Relaxed structures from a DFT study of Pd on Co's site at the prismatic ⟨a⟩ edge dislocation in Co (P63/mmc)

They can include metastable forms and reference structures, such as a clean host or a free molecule. Learned potentials proposed many of the starting structures, and made any amorphous part.

The defect in the dipole's cell (Co647Pd, net moment 1071.7 μB), relaxed in RPBE with the first 414 atoms held:
648
Lattice="34.2018 0 0 1.196 26.1624 0 0 0 8.156" pbc="T T T"
Co 28.325 1.156 0.001
Co 30.947 1.248 0.001
Co 17.907 1.325 0.001
Co 15.282 1.448 0.001
Co 33.582 1.363 0.001
Co 2.027 1.491 0.001
Co 4.681 1.609 0.001
Co 12.645 1.569 0.001
Co 7.336 1.68 0.001
Co 10.004 1.654 0.001
Co 21.863 3.33 0.001
Co 24.433 3.286 0.001
Co 27.003 3.29 0.001
Co 29.584 3.343 0.001
Co 19.279 3.416 0.001
Co 32.184 3.433 0.001
Co 0.604 3.548 0.001
Co 16.681 3.523 0.001
Co 14.055 3.643 0.001
Co 3.256 3.677 0.001
Co 5.948 3.788 0.001
Co 8.689 3.794 0.001
Co 11.393 3.764 0.001
Co 20.625 5.539 0.001
Co 23.17 5.476 0.001
Co 25.712 5.454 0
Co 28.258 5.478 0
Co 30.814 5.542 0
Co 18.069 5.632 0.001
Co 33.387 5.639 0
Co 15.489 5.74 0.001
Co 1.791 5.756 0
Co 4.462 5.893 0
Co 12.86 5.859 0.001
Co 7.307 5.96 0.001
Co 10.089 5.976 0.001
Co 24.451 7.643 0
Co 26.961 7.641 0
Co 21.945 7.691 0.001
Co 29.471 7.686 0
Co 19.448 7.778 0.001
Co 31.973 7.774 0
Co 16.964 7.889 0.001
Co 34.456 7.896 0.001
Co 14.511 8.026 0.001
Co 2.693 8.055 0.001
Co 12.108 8.194 0.001
Co 5.075 8.252 0.001
Co 7.418 8.374 0.002
Co 9.756 8.363 0.001
Co 33.101 10.05 0.001
Co 1.332 10.203 0.001
Co 15.864 10.191 0.001
Co 13.442 10.341 0.001
Co 3.75 10.373 0.001
Co 6.172 10.517 0.001
Co 11.025 10.488 0.001
Co 8.597 10.565 0.001
Co 34.24 12.359 0.001
Co 2.466 12.515 0.001
Co 14.72 12.501 0.001
Co 4.905 12.645 0.001
Co 12.286 12.629 0.001
Co 7.365 12.718 0.001
Co 9.833 12.71 0.001
Co 1.202 14.665 0.001
Co 3.648 14.791 0.001
Co 13.531 14.785 0.001
Co 6.114 14.875 0.001
Co 8.594 14.902 0.001
Co 11.071 14.87 0.001
Co 2.369 16.935 0.001
Co 4.845 17.024 0.001
Co 12.322 17.026 0.001
Co 7.337 17.072 0.001
Co 9.833 17.072 0.001
Co 1.031 19.062 0.001
Co 3.535 19.158 0.001
Co 6.054 19.223 0.001
Co 8.577 19.248 0.001
Co 11.097 19.229 0.001
Co 13.61 19.169 0.001
Co 2.163 21.256 0.001
Co 4.732 21.344 0.001
Co 14.95 21.284 0.001
Co 7.291 21.399 0.001
Co 9.845 21.406 0.001
Co 12.396 21.365 0.001
Co 34.966 23.315 0.001
Co 3.377 23.429 0.001
Co 5.975 23.517 0.001
Co 11.141 23.542 0.001
Co 13.726 23.47 0.001
Co 8.561 23.56 0.001
Co 17.711 25.425 0.001
Co 33.546 25.354 0.001
Co 1.986 25.481 0.001
Co 15.089 25.548 0.001
Co 4.62 25.599 0.001
Co 12.473 25.646 0.001
Co 7.243 25.683 0.001
Co 9.857 25.705 0.001
Co 29.657 0.562 2.04
Co 16.566 0.744 2.04
Co 32.291 0.679 2.04
Co 0.731 0.806 2.04
Co 3.376 0.924 2.04
Co 13.939 0.867 2.04
Co 6.025 1.021 2.04
Co 8.662 1.047 2.04
Co 11.309 0.97 2.04
Co 23.138 2.623 2.04
Co 25.718 2.604 2.04
Co 28.304 2.644 2.04
Co 20.552 2.698 2.04
Co 30.901 2.732 2.04
Co 17.96 2.802 2.04
Co 33.513 2.845 2.04
Co 15.352 2.922 2.04
Co 1.942 2.969 2.04
Co 12.724 3.042 2.04
Co 4.597 3.087 2.04
Co 10.064 3.137 2.04
Co 7.308 3.195 2.04
Co 21.884 4.802 2.04
Co 24.435 4.759 2.039
Co 26.988 4.764 2.04
Co 29.547 4.817 2.04
Co 19.329 4.884 2.04
Co 32.116 4.905 2.04
Co 0.498 5.011 2.04
Co 16.766 4.986 2.04
Co 3.113 5.12 2.04
Co 14.178 5.092 2.04
Co 5.794 5.2 2.04
Co 8.76 5.176 2.04
Co 11.54 5.184 2.04
Co 23.183 6.936 2.039
Co 25.704 6.915 2.039
Co 28.227 6.94 2.039
Co 20.671 6.998 2.04
Co 30.746 7.003 2.039
Co 18.172 7.089 2.04
Co 33.251 7.098 2.04
Co 1.523 7.213 2.04
Co 15.695 7.195 2.04
Co 3.937 7.349 2.04
Co 13.263 7.314 2.04
Co 10.896 7.438 2.04
Co 6.281 7.463 2.041
Co 8.582 7.479 2.041
Co 31.914 9.225 2.04
Co 17.037 9.339 2.04
Co 34.367 9.346 2.04
Co 2.593 9.495 2.04
Co 14.605 9.47 2.04
Co 12.192 9.616 2.04
Co 5.001 9.655 2.04
Co 9.791 9.741 2.04
Co 7.399 9.761 2.041
Co 33.081 11.494 2.04
Co 1.31 11.644 2.04
Co 15.879 11.634 2.04
Co 3.734 11.798 2.04
Co 13.454 11.774 2.04
Co 6.161 11.919 2.04
Co 11.028 11.897 2.04
Co 8.596 11.958 2.04
Co 34.246 13.8 2.04
Co 14.705 13.942 2.04
Co 2.472 13.952 2.04
Co 4.911 14.076 2.04
Co 7.362 14.142 2.04
Co 9.819 14.136 2.04
Co 12.267 14.062 2.04
Co 1.183 16.109 2.04
Co 3.635 16.233 2.04
Co 13.528 16.227 2.04
Co 6.105 16.314 2.04
Co 8.584 16.34 2.04
Co 11.061 16.309 2.04
Co 2.308 18.386 2.04
Co 4.811 18.475 2.04
Co 7.321 18.523 2.04
Co 9.83 18.522 2.04
Co 12.336 18.475 2.04
Co 35.093 20.521 2.04
Co 3.465 20.619 2.04
Co 13.654 20.628 2.04
Co 6.022 20.685 2.04
Co 8.568 20.71 2.04
Co 11.11 20.689 2.04
Co 33.674 22.612 2.04
Co 2.094 22.727 2.04
Co 4.695 22.818 2.04
Co 12.416 22.836 2.04
Co 14.999 22.752 2.04
Co 7.276 22.873 2.04
Co 9.846 22.879 2.04
Co 32.25 24.669 2.04
Co 16.37 24.843 2.04
Co 34.897 24.797 2.04
Co 3.33 24.912 2.04
Co 5.953 25.005 2.04
Co 8.555 25.049 2.04
Co 11.148 25.03 2.04
Co 13.756 24.95 2.04
Co 28.325 1.156 4.079
Co 30.947 1.248 4.079
Co 17.907 1.325 4.079
Co 15.282 1.448 4.079
Co 33.582 1.363 4.079
Co 2.027 1.491 4.079
Co 4.681 1.609 4.079
Co 12.645 1.569 4.079
Co 7.336 1.68 4.079
Co 10.004 1.654 4.079
Co 21.863 3.33 4.079
Co 24.433 3.286 4.079
Co 27.003 3.29 4.079
Co 29.584 3.343 4.079
Co 19.279 3.416 4.079
Co 32.184 3.433 4.079
Co 0.604 3.548 4.078
Co 16.681 3.523 4.079
Co 14.055 3.643 4.079
Co 3.256 3.677 4.079
Co 5.948 3.788 4.079
Co 8.689 3.794 4.079
Co 11.393 3.764 4.079
Co 20.625 5.539 4.079
Co 23.17 5.476 4.079
Co 25.712 5.454 4.078
Co 28.258 5.478 4.078
Co 30.814 5.542 4.078
Co 18.069 5.632 4.079
Co 33.387 5.639 4.078
Co 15.489 5.74 4.079
Co 1.791 5.756 4.078
Co 4.462 5.893 4.078
Co 12.86 5.859 4.079
Co 7.307 5.96 4.079
Co 10.089 5.976 4.079
Co 24.451 7.643 4.078
Co 26.961 7.641 4.078
Co 21.945 7.691 4.079
Co 29.471 7.686 4.078
Co 19.448 7.778 4.079
Co 31.973 7.774 4.078
Co 16.964 7.889 4.079
Co 34.456 7.897 4.079
Co 14.511 8.026 4.079
Co 2.693 8.055 4.079
Co 12.108 8.194 4.079
Co 5.075 8.252 4.079
Co 7.418 8.374 4.08
Co 9.756 8.363 4.079
Co 33.101 10.05 4.079
Co 1.332 10.203 4.079
Co 15.864 10.191 4.079
Co 13.442 10.341 4.079
Co 3.75 10.373 4.079
Co 6.172 10.517 4.079
Co 11.025 10.488 4.079
Co 8.597 10.565 4.079
Co 34.24 12.359 4.079
Co 2.466 12.515 4.079
Co 14.72 12.501 4.079
Co 4.905 12.645 4.079
Co 12.286 12.629 4.079
Co 7.365 12.718 4.079
Co 9.833 12.71 4.079
Co 1.202 14.665 4.079
Co 3.648 14.791 4.079
Co 13.531 14.785 4.079
Co 6.114 14.875 4.079
Co 8.594 14.902 4.079
Co 11.071 14.87 4.079
Co 2.369 16.935 4.079
Co 4.845 17.024 4.079
Co 12.322 17.026 4.079
Co 7.337 17.072 4.079
Co 9.833 17.072 4.079
Co 1.031 19.062 4.079
Co 3.535 19.158 4.079
Co 6.054 19.223 4.079
Co 8.577 19.248 4.079
Co 11.097 19.229 4.079
Co 13.61 19.169 4.079
Co 2.163 21.256 4.079
Co 4.732 21.344 4.079
Co 14.95 21.284 4.079
Co 7.291 21.399 4.079
Co 9.845 21.406 4.079
Co 12.396 21.365 4.079
Co 34.966 23.315 4.079
Co 3.377 23.429 4.079
Co 5.975 23.517 4.079
Co 11.141 23.542 4.079
Co 13.726 23.47 4.079
Co 8.561 23.56 4.079
Co 17.711 25.425 4.079
Co 33.546 25.354 4.079
Co 1.986 25.481 4.079
Co 15.089 25.548 4.079
Co 4.62 25.599 4.079
Co 12.473 25.646 4.079
Co 7.243 25.683 4.079
Co 9.857 25.705 4.079
Co 29.657 0.562 6.118
Co 16.566 0.744 6.118
Co 32.291 0.679 6.118
Co 0.731 0.806 6.118
Co 3.376 0.924 6.118
Co 13.939 0.867 6.118
Co 6.025 1.021 6.118
Co 8.662 1.047 6.118
Co 11.309 0.97 6.118
Co 23.138 2.623 6.118
Co 25.718 2.604 6.118
Co 28.304 2.644 6.118
Co 20.552 2.698 6.118
Co 30.901 2.732 6.118
Co 17.96 2.802 6.118
Co 33.513 2.845 6.118
Co 15.352 2.922 6.118
Co 1.942 2.969 6.118
Co 12.724 3.042 6.118
Co 4.597 3.087 6.118
Co 10.064 3.137 6.118
Co 7.308 3.195 6.118
Co 21.884 4.802 6.118
Co 24.435 4.759 6.117
Co 26.988 4.764 6.118
Co 29.547 4.817 6.118
Co 19.329 4.884 6.118
Co 32.116 4.905 6.118
Co 0.498 5.011 6.118
Co 16.766 4.986 6.118
Co 3.113 5.12 6.118
Co 14.178 5.092 6.118
Co 5.794 5.2 6.118
Co 8.76 5.176 6.118
Co 11.54 5.184 6.118
Co 23.183 6.936 6.117
Co 25.704 6.915 6.117
Co 28.227 6.94 6.117
Co 20.671 6.998 6.118
Co 30.746 7.003 6.117
Co 18.172 7.089 6.118
Co 33.251 7.098 6.118
Co 1.523 7.213 6.118
Co 15.695 7.195 6.118
Co 3.937 7.349 6.118
Co 13.263 7.314 6.118
Co 10.896 7.438 6.118
Co 6.281 7.463 6.119
Co 8.582 7.479 6.119
Co 31.914 9.225 6.118
Co 17.037 9.339 6.118
Co 34.367 9.346 6.118
Co 2.593 9.495 6.118
Co 14.605 9.47 6.118
Co 12.192 9.616 6.118
Co 5.001 9.655 6.118
Co 9.791 9.741 6.118
Co 7.399 9.761 6.119
Co 33.081 11.494 6.118
Co 1.31 11.644 6.118
Co 15.879 11.634 6.118
Co 3.734 11.798 6.118
Co 13.454 11.774 6.118
Co 6.161 11.919 6.118
Co 11.028 11.897 6.118
Co 8.596 11.958 6.118
Co 34.246 13.8 6.118
Co 14.705 13.942 6.118
Co 2.472 13.952 6.118
Co 4.911 14.076 6.118
Co 7.362 14.142 6.118
Co 9.819 14.136 6.118
Co 12.267 14.062 6.118
Co 1.183 16.109 6.118
Co 3.635 16.233 6.118
Co 13.528 16.227 6.118
Co 6.105 16.314 6.118
Co 8.584 16.34 6.118
Co 11.061 16.309 6.118
Co 2.308 18.386 6.118
Co 4.811 18.475 6.118
Co 7.321 18.523 6.118
Co 9.83 18.522 6.118
Co 12.336 18.475 6.118
Co 35.093 20.521 6.118
Co 3.465 20.619 6.118
Co 13.654 20.628 6.118
Co 6.022 20.685 6.118
Co 8.568 20.71 6.118
Co 11.11 20.689 6.118
Co 33.674 22.612 6.118
Co 2.094 22.727 6.118
Co 4.695 22.818 6.118
Co 12.416 22.836 6.118
Co 14.999 22.752 6.118
Co 7.276 22.873 6.118
Co 9.846 22.879 6.118
Co 32.25 24.669 6.118
Co 16.37 24.843 6.118
Co 34.897 24.797 6.118
Co 3.33 24.912 6.118
Co 5.953 25.005 6.118
Co 8.555 25.049 6.118
Co 11.148 25.03 6.118
Co 13.756 24.95 6.118
Co 23.13 1.136 0.001
Co 25.724 1.114 0
Co 20.52 1.22 0
Co 25.698 9.821 0
Co 28.177 9.844 0
Co 20.754 9.939 0.001
Co 23.221 9.855 0.001
Co 30.648 9.924 0
Co 18.301 10.056 0.001
Co 24.464 12.025 0
Co 26.921 12.014 0.001
Co 22.015 12.103 0.002
Co 29.373 12.078 0
Co 19.579 12.226 0.001
Co 31.811 12.202 0
Co 17.148 12.362 0.001
Co 25.691 14.197 0
Co 28.124 14.235 0
Co 23.255 14.262 0.002
Co 20.832 14.398 0
Co 30.552 14.354 0
Co 18.405 14.534 0.001
Co 32.974 14.512 0.001
Co 15.974 14.667 0.001
Co 26.892 16.397 0.013
Co 22.097 16.559 0.008
Co 19.68 16.699 0.002
Co 31.697 16.659 0
Co 17.246 16.828 0.001
Co 34.121 16.812 0
Co 14.794 16.94 0.001
Co 30.373 18.806 -0.001
Co 18.579 18.974 0.001
Co 16.105 19.079 0
Co 25.485 20.979 0.022
Co 28.471 20.973 0.005
Co 31.161 21.041 0.001
Co 20.084 21.081 0
Co 17.506 21.184 0
Co 33.78 21.151 0.001
Co 24.199 23.036 0.001
Co 29.676 23.074 0.002
Co 32.333 23.191 0.001
Co 18.914 23.251 0
Co 16.315 23.369 0.001
Co 25.613 25.119 0.002
Co 28.25 25.139 0
Co 22.961 25.202 0.001
Co 30.9 25.237 0.001
Co 21.802 0.529 2.04
Co 24.422 0.466 2.04
Co 27.037 0.481 2.04
Co 19.181 0.631 2.04
Co 21.959 9.14 2.04
Co 24.447 9.091 2.039
Co 26.944 9.089 2.039
Co 29.437 9.134 2.039
Co 19.488 9.227 2.04
Co 23.211 11.296 2.04
Co 25.688 11.259 2.04
Co 28.17 11.281 2.039
Co 20.751 11.381 2.04
Co 30.637 11.363 2.04
Co 18.31 11.501 2.04
Co 26.923 13.436 2.04
Co 21.998 13.539 2.04
Co 24.454 13.451 2.04
Co 29.384 13.504 2.04
Co 31.823 13.636 2.04
Co 19.565 13.667 2.04
Co 17.135 13.805 2.04
Co 25.705 15.585 2.04
Co 28.136 15.625 2.04
Co 23.268 15.673 2.04
Co 20.839 15.824 2.04
Co 30.552 15.769 2.04
Co 18.417 15.976 2.04
Co 32.962 15.95 2.04
Co 15.98 16.111 2.04
Co 26.998 17.794 2.04
Pd 24.576 17.912 2.04
Co 29.282 17.887 2.04
Co 22.106 17.988 2.04
Co 19.744 18.144 2.04
Co 31.631 18.096 2.04
Co 17.303 18.277 2.04
Co 34.042 18.262 2.04
Co 14.829 18.389 2.04
Co 26.93 20.211 2.04
Co 21.391 20.323 2.04
Co 29.794 20.259 2.04
Co 18.776 20.43 2.04
Co 24.071 20.382 2.04
Co 32.485 20.405 2.04
Co 16.205 20.535 2.04
Co 25.582 22.404 2.04
Co 28.317 22.377 2.04
Co 20.201 22.536 2.04
Co 22.83 22.474 2.04
Co 31.016 22.48 2.04
Co 17.589 22.647 2.04
Co 24.268 24.533 2.04
Co 26.944 24.494 2.04
Co 21.606 24.63 2.04
Co 29.596 24.552 2.04
Co 18.986 24.726 2.04
Co 23.13 1.136 4.079
Co 25.724 1.114 4.079
Co 20.52 1.22 4.08
Co 25.698 9.821 4.078
Co 28.177 9.844 4.079
Co 20.754 9.939 4.079
Co 23.221 9.855 4.078
Co 30.647 9.924 4.079
Co 18.301 10.056 4.079
Co 24.464 12.025 4.079
Co 26.921 12.014 4.078
Co 22.015 12.103 4.078
Co 29.373 12.078 4.079
Co 19.579 12.226 4.079
Co 31.811 12.202 4.079
Co 17.148 12.362 4.079
Co 25.691 14.197 4.08
Co 28.124 14.235 4.079
Co 23.255 14.263 4.078
Co 20.832 14.398 4.08
Co 30.552 14.354 4.079
Co 18.405 14.534 4.079
Co 32.974 14.512 4.079
Co 15.974 14.667 4.079
Co 24.498 16.404 4.11
Co 26.892 16.397 4.067
Co 29.29 16.495 4.08
Co 22.097 16.559 4.072
Co 19.68 16.699 4.078
Co 31.697 16.659 4.079
Co 17.246 16.828 4.079
Co 34.121 16.812 4.079
Co 14.794 16.94 4.079
Co 28.04 18.701 4.089
Co 23.385 18.784 4.127
Co 30.373 18.806 4.08
Co 21.011 18.857 4.084
Co 32.773 18.948 4.081
Co 18.579 18.974 4.079
Co 16.105 19.079 4.08
Co 22.702 21.016 4.085
Co 25.484 20.979 4.057
Co 28.472 20.973 4.075
Co 31.161 21.041 4.079
Co 20.084 21.081 4.08
Co 17.506 21.184 4.08
Co 33.78 21.151 4.079
Co 24.199 23.036 4.079
Co 26.955 22.965 4.081
Co 21.527 23.147 4.082
Co 29.676 23.074 4.078
Co 32.333 23.191 4.079
Co 18.914 23.251 4.08
Co 16.315 23.369 4.08
Co 25.613 25.119 4.078
Co 28.25 25.139 4.08
Co 22.961 25.202 4.079
Co 30.9 25.237 4.079
Co 20.326 25.312 4.081
Co 25.742 18.694 4.203
Co 21.804 0.522 6.118
Co 24.421 0.46 6.118
Co 27.034 0.478 6.118
Co 19.186 0.625 6.118
Co 21.959 9.14 6.118
Co 24.447 9.091 6.117
Co 26.944 9.09 6.117
Co 29.437 9.135 6.117
Co 19.488 9.227 6.118
Co 23.211 11.294 6.118
Co 25.688 11.258 6.117
Co 28.168 11.283 6.117
Co 20.751 11.381 6.118
Co 30.636 11.365 6.118
Co 18.31 11.5 6.118
Co 26.919 13.437 6.118
Co 21.996 13.534 6.118
Co 24.451 13.451 6.118
Co 29.381 13.507 6.118
Co 31.821 13.639 6.118
Co 19.563 13.666 6.118
Co 17.135 13.805 6.118
Co 25.696 15.595 6.118
Co 28.121 15.632 6.117
Co 23.255 15.669 6.118
Co 20.84 15.828 6.118
Co 30.543 15.775 6.118
Co 18.418 15.977 6.118
Co 32.957 15.952 6.118
Co 15.981 16.111 6.118
Co 24.525 17.786 6.118
Co 26.907 17.764 6.118
Co 29.241 17.892 6.118
Co 22.167 17.959 6.118
Co 19.764 18.142 6.118
Co 31.61 18.097 6.118
Co 17.313 18.277 6.118
Co 34.036 18.261 6.118
Co 14.831 18.389 6.118
Co 24.181 20.201 6.118
Co 26.964 20.208 6.118
Co 21.413 20.302 6.118
Co 29.798 20.261 6.118
Co 18.784 20.427 6.118
Co 32.483 20.404 6.118
Co 16.207 20.535 6.118
Co 22.871 22.418 6.118
Co 25.576 22.362 6.118
Co 28.324 22.375 6.118
Co 20.214 22.524 6.118
Co 31.017 22.481 6.118
Co 17.593 22.644 6.118
Co 24.27 24.515 6.118
Co 26.936 24.482 6.118
Co 21.623 24.608 6.118
Co 29.596 24.552 6.118
Co 18.991 24.722 6.118
Co 25.742 18.694 8.033
Co 24.498 16.404 8.126
Co 28.04 18.7 8.146
Co 23.385 18.784 8.11
Co 29.29 16.495 8.155
Co 21.011 18.857 8.152
Co 32.773 18.949 8.155
Co 22.701 21.016 8.151
Co 26.955 22.965 8.155
Co 21.527 23.147 8.154
Co 20.326 25.312 8.155
